Relaxed structures from a DFT study of these cases:
- Si on In's site with added H near the interface of amorphous HfO2 on amorphous In2O3
- Si on In's site near the interface of amorphous HfO2 on amorphous In2O3

They can include metastable forms and reference structures, such as a clean host or a free molecule. Learned potentials proposed many of the starting structures, and made any amorphous part.

A periodic cell (Hf40In51O158Si, charge +1), relaxed in r2SCAN:
250
Lattice="11 0 0 0 11 0 0 0 26.2338" pbc="T T T"
O 10.872 9.507 0.033
O 9.511 7.154 0.221
Hf 7.708 8.196 0.197
Hf 5.57 5.482 0.303
O 5.854 9.492 0.252
O 0.019 4.582 0.407
In 1.816 5.726 0.531
In 9.858 0.281 0.586
O 1.083 0.822 0.587
O 3.903 6.473 0.562
O 7.749 0.896 0.732
O 2.737 3.692 0.995
O 2.823 9.643 1.158
In 5.752 0.344 1.406
In 0.788 2.931 1.444
In 4.389 8.297 1.483
O 3.792 1.267 1.614
O 6.517 7.248 1.714
O 8.638 9.301 1.721
O 9.924 1.99 1.904
In 10.671 8.316 1.925
In 7.939 2.83 2.038
O 5.598 4.573 2.068
O 1.438 7.206 2.092
In 2.141 0.125 2.484
O 6.123 1.988 2.695
In 4.216 3.038 2.727
O 1.024 4.71 2.948
O 8.321 4.711 2.911
O 0.197 10.161 3.104
O 5.603 10.105 3.22
O 1.383 1.921 3.309
In 7.399 9.012 3.344
In 6.578 5.812 3.42
O 4.226 7.456 3.44
In 10.156 5.279 3.672
In 2.351 6.386 3.772
O 9.955 7.41 3.767
In 10.304 1.375 3.909
O 8.257 1.921 4.149
O 3.543 4.409 4.223
O 2.66 10.5 4.525
In 6.361 0.856 4.63
O 7.063 7.429 4.6
O 4.387 1.857 4.711
In 1.598 3.55 4.696
O 10.436 3.364 4.802
In 4.2 8.953 4.926
O 7.816 10.273 4.991
In 0.778 9.544 5.068
O 2.239 7.984 5.303
O 6.485 4.76 5.355
In 8.336 3.417 5.65
O 1.294 5.533 5.581
O 10.66 0.436 5.717
O 9.199 5.435 5.728
In 8.927 7.483 5.673
In 4.855 3.505 5.904
In 3.211 0.758 6.175
O 5.018 10.474 6.266
O 6.713 2.149 6.399
O 1.896 2.513 6.478
O 10.291 8.883 6.48
In 8.899 10.55 6.695
O 4.634 7.74 6.787
In 6.122 6.199 6.914
In 10.796 4.946 7.042
In 2.683 6.618 6.981
O 4.282 5.038 7.233
O 7.5 7.84 7.229
In 0.331 1.544 7.509
O 9.691 3.106 7.464
O 4.196 2.099 7.627
O 1.845 10.835 7.592
In 5.632 9.233 7.994
O 1.631 4.987 8.155
In 5.969 1.251 8.258
O 10.181 6.503 8.3
O 7.366 10.643 8.288
O 10.079 0.083 8.384
O 1.697 7.724 8.416
In 0.312 9.221 8.505
In 2.942 3.489 8.563
O 7.28 5.29 8.592
In 8.362 7.144 9.043
O 1.437 2.09 9.357
In 8.742 3.558 9.357
O 4.692 10.676 9.375
O 6.878 2.58 9.479
In 2.623 0.282 9.591
O 6.227 7.964 9.561
In 0.889 6.151 9.707
O 9.489 8.828 9.755
O 10.5 4.406 10.005
In 8.703 10.844 10.026
In 6.012 4.443 10.09
O 4.046 4.071 10.182
O 1.23 9.915 10.338
O 9.315 1.778 10.704
O 2.672 6.885 10.903
In 0.24 2.814 11.082
Si 6.277 7.528 11.121
O 7.869 7.074 11.295
O 7.706 4.158 11.352
O 5.532 6.126 11.382
O 3.264 0.997 11.496
O 0.154 6.97 11.462
O 1.772 4.215 11.773
In 1.725 8.5 11.76
O 6.662 0.535 11.909
In 3.619 5.384 11.901
In 9.561 8.216 11.903
In 4.752 10.683 11.903
O 5.837 8.733 12.122
O 8.823 10.166 12.068
In 7.802 2.227 12.223
O 0.71 1.675 12.814
In 2.796 2.509 12.949
O 4.454 3.767 13.048
O 10.041 3.987 12.981
In 8.275 5.258 13.047
In 0.426 5.506 12.98
O 0.163 9.123 13.225
O 3.061 9.243 13.151
In 10.247 10.986 13.436
In 7.121 10.018 13.509
O 9.496 6.911 13.574
O 9.145 1.681 13.899
O 7.075 3.247 13.957
O 3.901 6.27 14.007
O 5.11 10.378 14.043
O 1.481 4.048 14.353
O 6.901 5.718 14.494
O 3.34 1.294 14.593
Hf 10.994 2.738 14.608
Hf 4.316 8.331 14.61
In 2.127 10.588 14.582
Hf 5.401 4.282 14.736
O 0.865 6.58 14.734
O 8.842 9.477 14.711
O 6.222 8.231 15.009
O 7.055 0.475 15.181
O 0.383 0.626 15.173
Hf 10.441 8.046 15.176
Hf 2.496 5.617 15.513
Hf 7.919 2.292 15.607
O 9.537 3.748 15.633
O 1.185 9.017 15.64
Hf 4.904 0.605 15.898
O 3.603 3.939 15.852
O 3.68 9.84 16.033
O 5.875 2.7 16.145
Hf 7.105 6.888 16.244
O 3.396 7.34 16.246
O 9.182 6.585 16.257
O 9.199 0.974 16.626
O 0.827 2.605 16.582
O 5.646 5.472 16.606
Hf 8.153 10.226 16.572
O 9.943 9.2 16.971
Hf 9.308 4.829 17.321
Hf 2.3 8.695 17.305
Hf 0.124 0.913 17.404
O 1.85 5.156 17.362
O 7.296 8.522 17.403
O 6.17 10.856 17.377
O 3.577 1.169 17.466
O 7.96 3.306 17.508
Hf 2.602 3.152 17.557
Hf 6.182 4.116 17.948
O 0.778 7.52 18.047
O 1.308 10.389 18.051
O 7.586 5.738 18.188
O 4.398 3.447 18.514
O 10.621 4.556 18.737
O 8.476 10.344 18.776
O 1.508 1.764 18.897
Hf 10.219 8.71 18.95
O 10.077 1.633 19.036
Hf 6.503 9.775 19.026
O 3.257 9.127 19.1
Hf 2.945 0.254 19.313
Hf 1.273 5.889 19.297
O 5.835 7.958 19.434
O 2.132 3.958 19.586
O 3.203 6.307 19.614
O 9.017 7.385 19.784
O 4.96 10.853 19.863
O 6.099 4.579 20.029
Hf 0.236 3.024 20.098
Hf 7.131 6.508 20.179
Hf 8.92 0.652 20.411
O 10.496 10.079 20.371
Hf 4.076 3.762 20.483
O 0.467 7.62 20.539
Hf 4.033 7.766 20.509
O 7.199 1.879 20.573
O 3.653 1.788 20.755
O 7.166 10.312 21.014
O 0.298 5.039 21.127
O 8.443 5.229 21.216
O 1.982 10.806 21.17
O 9.576 2.574 21.31
Hf 5.618 0.862 21.504
O 5.472 6.725 21.513
Hf 7.459 3.572 21.79
Hf 9.887 6.641 21.806
Hf 0.875 9.226 21.791
O 1.095 2.58 21.951
O 3.18 4.772 21.973
O 7.814 7.649 21.968
O 2.771 8.143 22.034
O 5.368 2.942 22.103
O 9.243 0.233 22.375
O 10.008 8.616 22.644
O 4.264 0.008 22.721
Hf 2.469 1.14 22.786
Hf 8.021 9.634 22.858
Hf 1.295 4.534 22.979
Hf 10.216 1.874 23.246
O 6.475 4.843 23.175
O 0.647 6.562 23.151
Hf 6.494 6.854 23.367
O 6.772 0.366 23.522
O 8.172 2.812 23.471
Hf 4.443 4.436 23.582
O 6.155 8.882 23.617
O 0.778 0.643 23.683
O 3.02 2.853 23.814
O 1.17 9.099 23.85
O 9.212 6.34 23.859
O 10.728 3.75 23.966
O 4.567 6.469 23.97
Hf 2.637 7.359 23.993
O 2.475 5.281 24.486
Hf 5.027 10.358 24.518
Hf 10.467 7.932 24.671
O 8.575 9.074 24.796
O 3.103 0.444 24.868
O 3.552 8.938 24.912
O 9.379 1.212 25.01
Hf 7.439 1.821 25.085
In 9.409 4.836 25.36
O 6.874 6.604 25.435
O 4.983 3.91 25.476
O 5.487 1.158 25.602
O 1.293 7.423 25.595
Hf 1.826 10.063 25.629
In 3.55 2.254 25.876
O 7.842 3.635 26.172

A periodic cell (Hf40In51O158Si, charge +3), relaxed in HSE06:
250
Lattice="11 0 0 0 11 0 0 0 26.2338" pbc="T T T"
O 10.863 9.514 0.04
Hf 5.489 5.55 0.323
O 9.497 7.208 0.34
Hf 7.691 8.147 0.279
O 5.781 9.478 0.3
O 10.951 4.551 0.432
In 9.818 0.247 0.643
O 1.048 0.867 0.554
O 3.791 6.488 0.567
O 7.737 0.845 0.738
In 1.721 5.708 0.712
O 2.701 3.69 0.985
O 2.745 9.752 1.114
In 0.76 2.882 1.343
In 5.743 0.362 1.414
In 4.22 8.34 1.392
O 3.805 1.315 1.616
O 6.452 7.188 1.667
O 8.606 9.34 1.76
O 9.9 1.986 1.902
In 10.672 8.388 1.942
In 7.95 2.878 2.019
O 5.593 4.633 2.079
O 1.462 7.346 2.109
In 2.122 0.204 2.458
O 6.147 2.042 2.65
In 4.239 3.102 2.69
O 1.036 4.869 2.887
O 8.307 4.739 2.966
O 0.187 10.251 3.072
O 1.36 2.019 3.253
O 5.645 10.253 3.296
In 6.594 5.915 3.408
O 4.167 7.638 3.385
In 7.437 9.2 3.423
In 10.153 5.394 3.587
In 2.344 6.549 3.795
O 10.038 7.501 3.806
In 10.32 1.52 3.92
O 8.287 2.052 4.137
O 3.549 4.517 4.157
O 7.164 7.546 4.549
O 2.651 10.637 4.515
In 6.375 1.002 4.595
In 1.636 3.666 4.589
O 4.409 2.006 4.68
O 10.494 3.52 4.804
In 4.181 9.117 4.86
In 0.758 9.646 5.008
O 7.83 10.44 5.054
O 2.207 8.137 5.326
O 6.429 4.964 5.374
In 8.302 3.6 5.546
O 9.186 5.537 5.645
O 1.38 5.642 5.552
O 10.707 0.543 5.689
In 8.954 7.57 5.703
In 4.801 3.704 5.828
In 3.241 0.913 6.138
O 5.041 10.652 6.235
O 6.729 2.349 6.298
O 1.911 2.623 6.382
O 10.321 8.989 6.475
O 4.626 7.893 6.62
In 8.985 10.662 6.697
In 10.818 4.988 6.856
In 6.044 6.346 6.989
In 2.661 6.778 6.979
O 4.202 5.205 7.219
O 7.471 7.979 7.269
In 0.378 1.715 7.446
O 9.71 3.214 7.436
O 4.232 2.337 7.562
O 1.913 10.991 7.62
In 5.697 9.368 7.835
In 6.059 1.465 8.067
O 1.539 5.048 8.129
O 10.08 6.483 8.156
O 10.2 0.246 8.337
O 7.44 10.809 8.293
In 2.999 3.708 8.525
O 1.687 7.739 8.529
In 0.465 9.382 8.479
O 7.245 5.402 8.574
In 8.361 7.247 9.027
O 4.756 10.987 9.138
O 1.487 2.303 9.346
In 8.744 3.652 9.285
O 5.594 7.854 9.283
O 6.872 2.721 9.451
In 2.629 0.515 9.571
In 0.624 6.156 9.601
O 9.669 8.969 9.605
In 8.889 -0.001 9.951
In 6.052 4.594 10.103
O 4.068 4.366 10.162
O 10.337 4.563 10.172
O 1.379 10.07 10.36
O 9.391 1.941 10.662
Si 5.139 7.811 10.835
O 8.097 7.321 11.049
In 0.336 2.967 11.097
O 3.524 7.519 11.074
In 5.232 0.187 11.163
O 3.483 1.165 11.409
O 0.544 7.165 11.403
O 7.611 4.372 11.476
O 5.639 6.365 11.514
O 1.649 4.699 11.593
O 5.623 9.192 11.562
In 9.78 8.299 11.707
In 1.96 8.711 11.777
In 3.585 5.429 11.938
O 9.004 10.255 11.947
O 6.872 0.861 12.092
In 8.202 2.608 12.386
In 7.573 6.115 12.646
O 0.901 1.606 12.726
O 10.188 3.702 12.918
In 0.133 5.541 12.876
In 2.974 2.331 13.105
O 4.442 3.795 13.096
O 0.256 9.098 13.202
In 7.348 10.236 13.321
In 10.473 10.991 13.296
O 9.475 6.896 13.364
O 3.14 9.197 13.426
O 3.619 6.272 13.939
O 6.137 8.517 13.877
O 9.213 1.511 13.951
O 7.112 3.17 14.155
O 1.634 3.838 14.216
O 6.608 5.851 14.455
O 3.691 1.008 14.566
Hf 0.084 2.643 14.569
O 8.858 9.379 14.642
Hf 4.217 8.076 14.681
Hf 5.454 4.122 14.82
O 0.683 6.332 14.754
In 2.223 10.488 14.798
O 6.923 0.275 15.13
O 0.494 0.56 15.124
Hf 10.434 7.979 15.11
O 6.266 8.405 15.322
Hf 2.379 5.432 15.477
Hf 7.971 2.096 15.662
O 9.618 3.525 15.669
O 1.212 8.834 15.668
O 3.616 3.841 15.888
O 3.829 9.703 16.052
Hf 4.926 0.61 16.221
O 9.122 6.373 16.162
O 5.909 2.514 16.293
O 3.348 7.135 16.3
Hf 7.149 6.693 16.36
Hf 8.128 9.993 16.526
O 9.212 0.72 16.609
O 0.916 2.489 16.581
O 5.741 5.233 16.651
O 9.873 8.912 16.929
Hf 9.363 4.661 17.306
Hf 0.141 0.851 17.432
O 1.784 5.035 17.356
Hf 2.289 8.533 17.382
O 8.034 3.142 17.522
O 7.245 8.343 17.466
O 6.298 10.787 17.473
O 3.594 1.094 17.587
Hf 2.593 3.114 17.655
Hf 6.263 3.933 18.046
O 1.357 10.323 17.954
O 0.771 7.426 18.11
O 7.64 5.582 18.21
O 4.425 3.359 18.558
O 10.631 4.434 18.759
O 8.534 10.148 18.786
O 1.508 1.668 18.939
O 10.076 1.536 19.034
Hf 10.164 8.584 18.98
Hf 6.542 9.645 19.104
O 3.207 9.04 19.163
Hf 2.922 0.129 19.427
Hf 1.25 5.788 19.355
O 5.818 7.85 19.495
O 2.154 3.874 19.616
O 3.158 6.278 19.595
O 8.963 7.292 19.821
O 4.972 10.721 19.904
Hf 0.237 2.918 20.145
O 6.13 4.464 20.081
Hf 7.121 6.403 20.263
Hf 8.95 0.529 20.429
O 10.536 9.969 20.366
Hf 4.114 3.628 20.537
O 7.224 1.775 20.594
O 0.411 7.492 20.574
Hf 4.015 7.665 20.571
O 3.659 1.667 20.798
O 7.213 10.214 21.025
O 0.303 4.913 21.142
O 1.966 10.701 21.231
O 9.607 2.426 21.333
O 8.457 5.119 21.258
Hf 5.659 0.746 21.551
O 5.45 6.626 21.561
Hf 7.462 3.472 21.835
Hf 0.859 9.092 21.831
Hf 9.89 6.528 21.874
O 1.113 2.458 21.977
O 3.215 4.685 21.959
O 7.807 7.529 22.025
O 5.395 2.824 22.126
O 2.74 8.042 22.082
O 9.284 0.108 22.388
O 9.993 8.504 22.678
O 4.268 10.915 22.737
Hf 2.513 1.072 22.82
Hf 8.027 9.539 22.906
Hf 1.332 4.439 22.99
O 0.662 6.455 23.133
O 6.468 4.775 23.182
Hf 10.245 1.747 23.279
Hf 6.471 6.792 23.431
O 6.777 0.294 23.501
O 8.229 2.747 23.502
Hf 4.435 4.398 23.623
O 6.134 8.826 23.62
O 0.839 0.544 23.781
O 3.028 2.81 23.813
O 9.252 6.239 23.937
O 1.124 8.991 23.899
O 10.782 3.618 23.983
O 4.57 6.422 24.06
Hf 2.588 7.281 24.076
O 2.511 5.206 24.444
Hf 5.013 10.292 24.556
Hf 10.432 7.861 24.75
O 8.534 8.983 24.823
O 3.153 0.457 24.872
O 9.384 1.092 25.015
O 3.484 8.923 24.951
Hf 7.454 1.737 25.101
In 9.424 4.656 25.293
O 4.987 3.902 25.518
O 6.879 6.563 25.457
O 5.505 1.115 25.592
O 1.203 7.24 25.615
Hf 1.758 10.158 25.556
In 3.584 2.264 25.886
O 7.894 3.524 26.165

A periodic cell (Hf40In51O158Si, charge +2, net moment 1 μB), relaxed in HSE06:
250
Lattice="11 0 0 0 11 0 0 0 26.2338" pbc="T T T"
O 10.862 9.52 0.036
O 9.507 7.205 0.332
Hf 7.7 8.136 0.276
O 5.773 9.465 0.32
O 10.961 4.554 0.419
Hf 5.548 5.527 0.356
O 1.039 0.881 0.562
In 1.751 5.691 0.64
O 3.838 6.455 0.552
In 9.817 0.25 0.652
O 7.735 0.852 0.745
O 2.703 3.686 0.994
O 2.716 9.757 1.106
In 4.171 8.332 1.341
In 5.741 0.353 1.425
In 0.753 2.899 1.372
O 3.801 1.31 1.625
O 6.521 7.129 1.663
O 8.615 9.348 1.746
O 9.894 1.99 1.919
In 10.694 8.369 1.924
In 7.943 2.878 2.038
O 5.609 4.614 2.118
O 1.483 7.305 2.072
In 2.108 0.206 2.457
O 6.145 2.027 2.661
In 4.237 3.092 2.704
O 1.022 4.837 2.892
O 8.31 4.724 3.012
O 0.192 10.229 3.064
O 1.353 2.011 3.27
O 4.174 7.639 3.336
O 5.658 10.253 3.31
In 6.602 5.917 3.44
In 7.464 9.215 3.418
In 10.162 5.396 3.609
In 2.359 6.524 3.768
O 10.048 7.503 3.798
In 10.311 1.525 3.94
O 8.279 2.05 4.152
O 3.542 4.526 4.16
O 7.179 7.568 4.543
O 2.652 10.635 4.513
In 6.371 0.997 4.614
In 1.631 3.662 4.605
O 4.403 2.019 4.684
O 10.487 3.514 4.825
In 4.191 9.117 4.819
In 0.756 9.632 5.004
O 7.844 10.441 5.06
O 2.206 8.122 5.28
O 6.429 4.987 5.413
O 1.367 5.639 5.547
In 8.299 3.61 5.555
O 10.707 0.529 5.693
O 9.196 5.545 5.661
In 8.945 7.572 5.709
In 4.806 3.714 5.836
In 3.24 0.908 6.143
O 5.049 10.665 6.223
O 6.728 2.356 6.304
O 1.903 2.61 6.387
O 10.32 8.98 6.476
O 4.624 7.901 6.553
In 8.984 10.65 6.716
In 10.819 4.985 6.88
In 2.658 6.782 6.953
In 6.011 6.354 7.073
O 4.185 5.209 7.226
O 7.469 7.969 7.295
O 9.703 3.21 7.442
In 0.372 1.707 7.456
O 4.235 2.348 7.546
O 1.908 10.984 7.623
In 5.672 9.361 7.827
In 6.053 1.459 8.065
O 1.545 5.036 8.13
O 10.12 6.493 8.174
O 7.43 10.794 8.298
O 10.192 0.246 8.351
In 2.995 3.692 8.534
O 1.697 7.734 8.505
In 0.464 9.367 8.496
O 7.263 5.373 8.598
In 8.4 7.221 9.031
O 4.747 -0.001 9.105
O 5.434 7.705 9.135
O 1.477 2.289 9.35
In 8.736 3.647 9.296
O 6.871 2.693 9.469
In 2.619 0.499 9.582
In 0.676 6.141 9.63
O 9.665 8.978 9.607
In 8.873 0.001 9.971
In 6.047 4.559 10.127
O 4.063 4.295 10.18
O 10.337 4.56 10.157
O 1.396 10.036 10.368
O 9.378 1.943 10.675
Si 5.007 7.72 10.704
O 3.414 7.39 11.018
O 8.069 7.36 11.032
In 5.231 0.182 11.148
In 0.329 2.973 11.105
O 5.435 9.154 11.296
O 3.478 1.148 11.41
O 5.595 6.336 11.433
O 0.514 7.18 11.402
O 7.606 4.399 11.502
O 1.621 4.731 11.564
In 9.768 8.314 11.716
In 1.972 8.69 11.814
In 3.575 5.375 11.966
O 9.005 10.262 11.968
O 6.871 0.82 12.097
In 8.188 2.622 12.402
In 7.504 6.204 12.642
O 0.902 1.61 12.715
O 10.191 3.703 12.915
In 0.095 5.557 12.87
In 2.979 2.297 13.123
O 4.456 3.744 13.082
O 0.265 9.114 13.211
In 10.479 0.006 13.299
O 9.458 6.919 13.361
O 6.082 8.542 13.43
O 3.188 9.154 13.427
In 7.345 10.216 13.379
O 9.214 1.523 13.958
O 3.764 6.195 13.986
O 7.087 3.157 14.157
O 1.649 3.832 14.201
O 6.649 5.838 14.47
O 3.693 0.986 14.575
Hf 0.092 2.652 14.572
O 0.706 6.344 14.722
Hf 4.386 8.073 14.704
O 8.849 9.362 14.677
Hf 5.446 4.159 14.814
In 2.233 10.437 14.768
O 0.519 0.564 15.112
Hf 10.428 7.983 15.131
O 6.919 0.291 15.16
Hf 2.405 5.458 15.466
O 6.162 8.326 15.613
Hf 7.968 2.115 15.669
O 9.623 3.555 15.66
O 1.205 8.825 15.666
O 3.615 3.844 15.891
O 3.819 9.716 16.055
Hf 4.927 0.592 16.223
O 9.151 6.438 16.188
O 5.912 2.523 16.316
O 3.342 7.145 16.285
Hf 7.127 6.761 16.4
Hf 8.123 9.993 16.55
O 9.202 0.736 16.609
O 0.906 2.487 16.584
O 5.742 5.259 16.663
O 9.955 9.045 16.935
Hf 9.365 4.695 17.294
O 1.784 5.044 17.346
Hf 0.139 0.834 17.421
Hf 2.296 8.537 17.355
O 8.043 3.169 17.516
O 6.276 10.712 17.481
O 3.626 1.116 17.608
Hf 2.59 3.125 17.646
O 7.538 8.322 17.66
O 1.42 10.36 17.925
Hf 6.26 3.944 18.036
O 0.75 7.443 18.102
O 7.643 5.585 18.241
O 4.414 3.395 18.56
O 10.626 4.447 18.754
O 8.54 10.238 18.819
O 1.512 1.676 18.937
O 10.088 1.546 19.04
Hf 10.112 8.583 18.954
Hf 6.576 9.633 19.127
O 3.192 9.037 19.163
Hf 1.239 5.804 19.341
Hf 2.926 0.132 19.406
O 5.81 7.837 19.454
O 2.144 3.884 19.618
O 3.154 6.271 19.592
O 9.002 7.254 19.887
O 4.973 10.703 19.918
Hf 0.241 2.928 20.136
O 6.13 4.457 20.09
Hf 7.126 6.395 20.245
O 10.543 9.956 20.337
Hf 8.958 0.554 20.437
Hf 4.107 3.643 20.535
Hf 4.013 7.672 20.543
O 7.224 1.781 20.61
O 0.429 7.489 20.567
O 3.671 1.676 20.792
O 0.293 4.92 21.145
O 7.211 10.224 21.051
O 1.962 10.721 21.232
O 9.612 2.441 21.342
O 8.439 5.124 21.283
Hf 5.649 0.751 21.543
O 5.456 6.633 21.535
Hf 7.446 3.481 21.848
Hf 0.859 9.095 21.798
Hf 9.89 6.534 21.856
O 1.115 2.467 21.979
O 3.208 4.693 21.971
O 7.796 7.55 22.033
O 5.385 2.834 22.14
O 2.751 8.065 22.065
O 9.305 0.11 22.395
O 9.998 8.508 22.667
O 4.271 10.929 22.748
Hf 2.51 1.081 22.817
Hf 8.034 9.544 22.911
Hf 1.329 4.45 22.988
O 0.683 6.472 23.123
O 6.454 4.785 23.198
Hf 10.245 1.76 23.285
Hf 6.443 6.809 23.407
O 6.784 0.307 23.526
O 8.228 2.764 23.517
Hf 4.429 4.404 23.632
O 6.134 8.841 23.634
O 0.844 0.571 23.805
O 3.024 2.818 23.823
O 9.277 6.245 23.938
O 1.125 9.014 23.877
O 10.781 3.63 23.984
O 4.537 6.442 24
Hf 2.585 7.297 24.045
O 2.494 5.215 24.47
Hf 5.013 10.304 24.561
Hf 10.439 7.867 24.733
O 8.547 8.987 24.824
O 3.157 0.464 24.878
O 9.383 1.109 25.027
O 3.481 8.928 24.957
Hf 7.452 1.743 25.108
In 9.421 4.663 25.292
O 6.867 6.576 25.433
O 4.989 3.907 25.528
Hf 1.744 10.172 25.539
O 5.503 1.117 25.61
O 1.213 7.268 25.604
In 3.581 2.266 25.893
O 7.878 3.55 26.185

A periodic cell (Hf40In51O158Si, charge +2, net moment 1 μB), relaxed in HSE06:
250
Lattice="11 0 0 0 11 0 0 0 26.2338" pbc="T T T"
O 10.901 9.519 0.055
Hf 5.339 5.553 0.182
Hf 7.728 8.23 0.293
O 5.818 9.522 0.271
O 10.969 4.559 0.389
O 9.512 7.245 0.351
In 9.825 0.248 0.621
O 1.098 0.87 0.556
O 3.75 6.595 0.648
O 7.74 0.883 0.726
In 1.676 5.762 0.814
O 2.717 3.732 0.986
O 2.796 9.73 1.154
In 5.748 0.413 1.386
In 0.773 2.905 1.358
In 4.351 8.401 1.526
O 3.801 1.341 1.597
O 8.657 9.438 1.756
O 9.928 1.982 1.869
O 6.544 7.523 1.908
In 7.978 2.879 1.981
O 5.552 4.771 1.998
In 10.64 8.444 1.996
O 1.383 7.35 2.239
In 2.15 0.208 2.474
O 6.128 2.131 2.6
In 4.23 3.169 2.647
O 0.984 4.829 2.862
O 8.302 4.735 2.969
O 0.215 10.267 3.138
O 5.638 10.274 3.231
O 1.36 2.012 3.268
In 6.614 5.942 3.371
In 7.383 9.094 3.387
O 4.167 7.681 3.508
In 10.146 5.416 3.617
O 9.851 7.503 3.771
In 10.314 1.463 3.894
In 2.364 6.567 3.874
O 8.285 2.009 4.057
O 3.49 4.571 4.135
In 6.363 0.987 4.511
O 2.66 10.63 4.536
O 4.364 2.051 4.611
In 1.587 3.667 4.602
O 7.055 7.519 4.707
O 10.443 3.492 4.777
In 4.195 9.142 5.002
O 7.844 10.4 4.961
In 0.791 9.688 5.101
O 6.422 4.938 5.288
O 2.227 8.139 5.433
In 8.312 3.585 5.468
O 1.291 5.643 5.547
O 10.676 0.539 5.707
O 9.178 5.534 5.679
In 8.927 7.572 5.739
In 4.771 3.747 5.769
In 3.206 0.959 6.116
O 6.727 2.377 6.176
O 5.05 10.751 6.224
O 1.828 2.62 6.402
O 10.315 8.961 6.489
In 8.953 10.632 6.658
In 6.083 6.398 6.81
O 4.651 8.001 6.826
In 10.775 4.955 6.93
O 4.233 5.296 7.144
In 2.635 6.77 7.058
O 4.227 2.425 7.444
O 7.463 7.926 7.378
In 0.329 1.648 7.504
O 9.651 3.17 7.457
O 1.875 10.961 7.595
In 6.009 1.371 7.801
O 1.564 5.051 8.124
In 5.7 9.38 8.073
O 7.399 10.782 8.099
O 10.11 6.471 8.221
O 10.133 0.171 8.378
In 2.948 3.638 8.517
O 7.253 5.311 8.526
O 1.682 7.721 8.619
In 0.411 9.341 8.553
O 4.705 0.091 9.041
In 8.371 7.17 9.095
O 1.484 2.228 9.34
In 8.699 3.553 9.346
O 6.609 2.529 9.48
In 2.66 0.426 9.582
In 0.654 6.088 9.679
O 9.639 8.919 9.694
O 5.766 8.183 9.793
In 6.018 4.612 10.018
In 8.766 10.891 10.011
O 4.049 4.298 10.125
O 10.391 4.44 10.095
O 1.413 10.019 10.386
O 9.336 1.884 10.64
In 5.511 1.175 10.79
O 6.817 10.529 10.827
In 0.358 2.899 11.11
O 8.173 7.177 11.112
Si 5.256 7.728 11.246
O 3.562 1.303 11.296
O 7.663 4.244 11.32
O 3.617 7.462 11.289
O 0.558 7.152 11.447
O 1.659 4.719 11.535
O 5.692 6.14 11.538
In 9.785 8.274 11.799
In 1.977 8.68 11.826
In 3.613 5.328 11.964
O 8.995 10.218 12.105
O 6.755 1.134 12.427
In 8.321 2.603 12.441
In 7.707 5.911 12.648
O 5.695 8.559 12.616
O 0.983 1.671 12.765
O 10.195 3.713 12.906
In 0.235 5.514 12.945
In 3.001 2.253 13.085
O 4.492 3.677 13.051
In 7.086 10.129 13.121
O 0.266 9.033 13.289
O 9.537 6.803 13.412
O 3.139 9.172 13.457
In 10.216 10.766 13.687
O 9.284 1.558 14.025
O 3.836 6.115 14.008
O 7.189 3.233 14.173
O 1.612 3.938 14.211
O 6.693 5.791 14.41
O 3.669 0.979 14.579
Hf 0.132 2.634 14.567
Hf 4.377 8.047 14.622
O 8.85 9.299 14.653
Hf 5.464 4.135 14.782
O 0.769 6.358 14.804
In 2.222 10.434 14.787
O 6.917 0.203 15.057
O 0.513 0.54 15.171
Hf 10.45 7.904 15.176
O 6.211 8.295 15.27
Hf 2.459 5.437 15.499
Hf 7.978 2.094 15.664
O 9.655 3.528 15.698
O 1.187 8.847 15.735
O 3.626 3.79 15.876
O 3.853 9.702 16.051
Hf 4.933 0.578 16.189
O 9.117 6.407 16.177
O 3.385 7.17 16.244
O 5.921 2.508 16.253
Hf 7.092 6.77 16.291
Hf 8.087 9.957 16.491
O 9.201 0.679 16.591
O 0.947 2.468 16.571
O 5.731 5.266 16.61
O 9.886 8.939 16.957
Hf 9.345 4.69 17.302
Hf 0.153 0.824 17.423
O 1.862 5.037 17.381
Hf 2.344 8.535 17.36
O 8.024 3.154 17.515
O 7.321 8.338 17.545
O 6.316 10.776 17.455
O 3.623 1.083 17.59
Hf 2.615 3.086 17.638
Hf 6.261 3.966 18.012
O 1.397 10.324 17.974
O 0.806 7.428 18.126
O 7.618 5.593 18.224
O 4.44 3.364 18.543
O 10.647 4.449 18.737
O 8.543 10.165 18.814
O 1.514 1.654 18.934
O 10.081 1.538 19.016
Hf 10.179 8.583 18.978
Hf 6.565 9.636 19.094
O 3.223 9.007 19.192
Hf 1.281 5.786 19.348
Hf 2.937 0.11 19.408
O 5.827 7.847 19.548
O 2.161 3.853 19.613
O 3.202 6.238 19.64
O 9.01 7.261 19.845
O 4.986 10.726 19.88
Hf 0.246 2.92 20.12
O 6.13 4.469 20.076
Hf 7.133 6.396 20.256
Hf 8.957 0.529 20.411
O 10.555 9.966 20.37
Hf 4.114 3.628 20.511
O 7.23 1.769 20.587
O 0.446 7.495 20.606
Hf 4.038 7.638 20.617
O 3.671 1.663 20.79
O 7.204 10.21 21.033
O 0.323 4.925 21.137
O 1.995 10.68 21.231
O 9.613 2.437 21.312
O 8.458 5.122 21.278
Hf 5.656 0.741 21.524
O 5.477 6.608 21.645
Hf 7.474 3.461 21.818
Hf 0.873 9.095 21.845
O 3.219 4.675 21.946
Hf 9.888 6.546 21.863
O 1.113 2.454 21.964
O 7.827 7.545 22.018
O 5.4 2.835 22.116
O 2.75 7.992 22.134
O 9.287 0.111 22.372
O 10.008 8.514 22.694
O 4.286 10.902 22.726
Hf 2.518 1.058 22.805
Hf 8.034 9.542 22.898
Hf 1.326 4.441 22.98
O 6.51 4.742 23.23
O 0.565 6.422 23.216
Hf 10.254 1.738 23.254
O 6.788 0.272 23.501
O 8.238 2.719 23.474
Hf 6.598 6.747 23.492
Hf 4.453 4.38 23.573
O 0.839 0.521 23.739
O 6.176 8.781 23.66
O 3.021 2.803 23.804
O 1.15 8.966 23.924
O 10.772 3.617 23.962
O 9.106 6.273 23.95
Hf 2.625 7.281 24.128
O 4.675 6.356 24.222
O 2.546 5.219 24.392
Hf 5.044 10.282 24.546
Hf 10.446 7.859 24.762
O 8.574 9.024 24.834
O 3.155 0.434 24.857
O 9.395 1.085 24.998
O 3.522 8.916 24.955
Hf 7.461 1.735 25.079
In 9.427 4.66 25.267
O 4.951 3.854 25.484
O 5.504 1.125 25.561
O 6.864 6.601 25.609
Hf 1.804 10.123 25.597
O 1.23 7.249 25.652
In 3.543 2.245 25.872
O 7.915 3.517 26.131
